Relaxed surfaces of Tb2VMnO8 (I-4m2)

Miller indices refer to the conventional cell with roughly a = 7.1 Å, c = 6.3 Å. A slab's termination, or an adsorbate's site, needn't be the most stable one. Unless it was free, the lattice is the bulk crystal's, which may come from another functional.

A (100) slab (3 Mn, 24 O, 6 Tb and 3 V atoms, net moment 6 μB), relaxed in r2SCAN:
36
Lattice="6.2555 0 0 0 7.143 0 0 0 25.1346" pbc="T T F"
O 4.29 0 7.735
O 3.572 3.572 7.743
V 3.132 0 8.924
O 1.99 1.302 8.865
O 5.823 2.293 8.921
Mn 4.68 3.572 8.94
O 5.823 4.85 8.921
O 1.99 5.841 8.865
Tb 6.207 0 9.073
Tb 1.594 3.572 9.073
O 4.183 0 10.305
O 3.642 3.572 10.305
O 0.46 0 11.283
O 1.115 3.572 11.265
Mn 1.555 0 12.567
Tb 4.662 0 12.567
O 2.625 1.295 12.567
O 5.176 2.263 12.567
V 0.007 3.572 12.567
Tb 3.153 3.572 12.567
O 5.176 4.88 12.567
O 2.625 5.848 12.567
O 0.46 0 13.852
O 1.115 3.572 13.869
O 4.183 0 14.83
O 3.642 3.572 14.83
Tb 6.207 0 16.062
Tb 1.594 3.572 16.061
V 3.132 0 16.211
O 5.823 2.293 16.214
Mn 4.68 3.572 16.195
O 5.823 4.85 16.214
O 1.99 1.302 16.27
O 1.99 5.841 16.27
O 4.29 0 17.4
O 3.572 3.572 17.392

A (310) slab (5 Mn, 40 O, 10 Tb and 5 V atoms, net moment 10 μB), relaxed in r2SCAN with the first 24 atoms held:
60
Lattice="6.2555 0 0 -3.1277 11.2941 0 0 0 28.008" pbc="T T F"
O 2.647 4.613 11.909
O -2.03 10.881 12.208
Mn 1.564 3.388 12.317
Tb 4.692 3.388 12.317
O 1.098 7.189 12.426
O 2.647 2.164 12.725
O 5.158 1.239 13.034
V 0 0 13.446
Tb 3.128 0 13.446
O 3.608 7.498 13.351
O 0.481 3.796 13.542
O 2.03 10.055 13.859
O -0.481 9.13 14.168
O 4.225 4.105 14.466
Mn -1.564 7.906 14.576
Tb 1.564 7.906 14.576
O 1.098 0.413 14.685
O -0.481 6.681 14.984
O 2.03 5.756 15.292
O 3.608 0.721 15.61
Tb 0 4.518 15.705
V 3.128 4.518 15.705
O 3.608 8.314 15.8
O 2.03 3.279 16.118
O 4.399 1.99 7.725
O 1.931 3.317 8.422
V 3.159 2.242 8.848
O 0.487 9.701 8.876
Tb 0.023 2.137 9.056
O 2.081 0.904 9.227
O 5.863 0.003 9.583
O 1.169 6.344 10.001
Mn 1.569 10.103 10.019
Tb -1.503 10.161 10.138
O 4.221 2.7 10.167
O 2.721 8.897 10.403
O -1.112 7.952 10.652
O 0.471 2.941 11.111
V 0.028 6.742 11.136
Tb 3.104 6.799 11.253
O 0.533 10.539 11.308
O -1.123 5.501 11.505
O -0.448 2.38 16.5
O 1.039 8.666 16.711
Tb 1.569 1.114 16.767
Mn 4.656 1.169 16.887
O 4.234 4.962 16.931
O 2.671 11.259 17.319
O -1.156 10.344 17.663
O 0.476 5.218 17.856
Tb 3.046 9.039 17.886
O 3.56 1.573 18.025
V -0.016 9.096 18.014
O -1.184 7.888 18.489
O 2.594 6.962 18.742
Tb -1.585 5.76 18.966
O 1.118 9.493 19.148
Mn 1.535 5.651 19.16
O 2.743 4.583 19.575
O 0.326 5.922 20.276
